Relaxed structures: AlN/GaN on Al0.5Ga0.5N(10−10)

Each layer is strained to the substrate's lattice, and an alloy is one quasirandom cell.

Bulk GaN, strained in its (10-10) plane (GaN), relaxed in r2SCAN+rVV10:
{"group": "Cmc2_1", "cell": {"a": 3.142, "b": 5.571, "c": 5.076}, "sites": [["Ga", "4a", 0, 0.3343, 0.2473], ["N", "4a", 0, 0.3355, 0.6277]]}

A superlattice of the two layers (8 Al, 8 Ga and 16 N atoms), relaxed in r2SCAN:
32
Lattice="5.076 0 0 0 3.142 0 0 0 21.787" pbc="T T T"
N 0.622 1.571 0.927
Al 3.791 1.571 0.895
Al 1.252 0 1.778
N 3.167 0 1.761
N 0.632 0 3.564
Al 3.787 0 3.55
Al 1.25 1.571 4.435
N 3.171 1.571 4.422
N 0.633 1.571 6.223
Al 3.788 1.571 6.21
Al 1.25 0 7.095
N 3.17 0 7.081
N 0.629 0 8.884
Al 3.791 0 8.867
Al 1.253 1.571 9.75
N 3.16 1.571 9.718
N 0.669 1.571 11.535
Ga 3.803 1.571 11.565
Ga 1.263 0 12.498
N 3.199 0 12.515
N 0.659 0 14.34
Ga 3.803 0 14.355
Ga 1.265 1.571 15.288
N 3.197 1.571 15.302
N 0.659 1.571 17.13
Ga 3.804 1.571 17.143
Ga 1.266 0 18.077
N 3.198 0 18.092
N 0.661 0 19.917
Ga 3.801 0 19.935
Ga 1.265 1.571 20.867
N 3.207 1.571 20.897
